Relaxed structures from a DFT study of (1,5-cyclooctadiene)(ethylcyclopentadienyl)iridium adsorbed on bare Cu(111)

They can include metastable forms and reference structures, such as a clean host or a free molecule. Learned potentials proposed many of the starting structures, and made any amorphous part.

The free adsorbate (C15H21Ir), relaxed in vdW-DF2:
37
C15H21Ir
Ir 0.358 -0.552 0.266
C -0.438 -1.261 2.33
C -0.18 0.152 2.51
C -1.219 1.188 2.874
C -0.965 2.593 2.288
C 1.214 0.345 2.316
C 1.82 -0.933 2.017
C 0.803 -1.942 2.091
H -1.405 -1.729 2.44
H -2.201 0.829 2.549
H -1.273 1.262 3.968
H -0.012 3 2.632
H -1.753 3.284 2.596
H -0.941 2.557 1.196
H 1.736 1.288 2.354
H 2.873 -1.105 1.858
H 0.942 -3.005 1.982
C 0.74 -1.562 -2.691
C -0.664 -2.053 -2.241
C -1.199 -1.266 -1.043
C -1.261 0.177 -0.983
C -0.827 1.082 -2.152
C 0.661 1.508 -2.028
C 1.495 0.49 -1.246
C 1.525 -0.925 -1.529
H 1.31 -2.407 -3.085
H 0.65 -0.848 -3.514
H -1.376 -2.019 -3.079
H -0.593 -3.101 -1.937
H -1.964 -1.803 -0.485
H -2.059 0.594 -0.37
H -1.46 1.974 -2.168
H -1.002 0.573 -3.104
H 0.715 2.458 -1.488
H 1.099 1.691 -3.021
H 2.404 0.914 -0.823
H 2.448 -1.443 -1.28
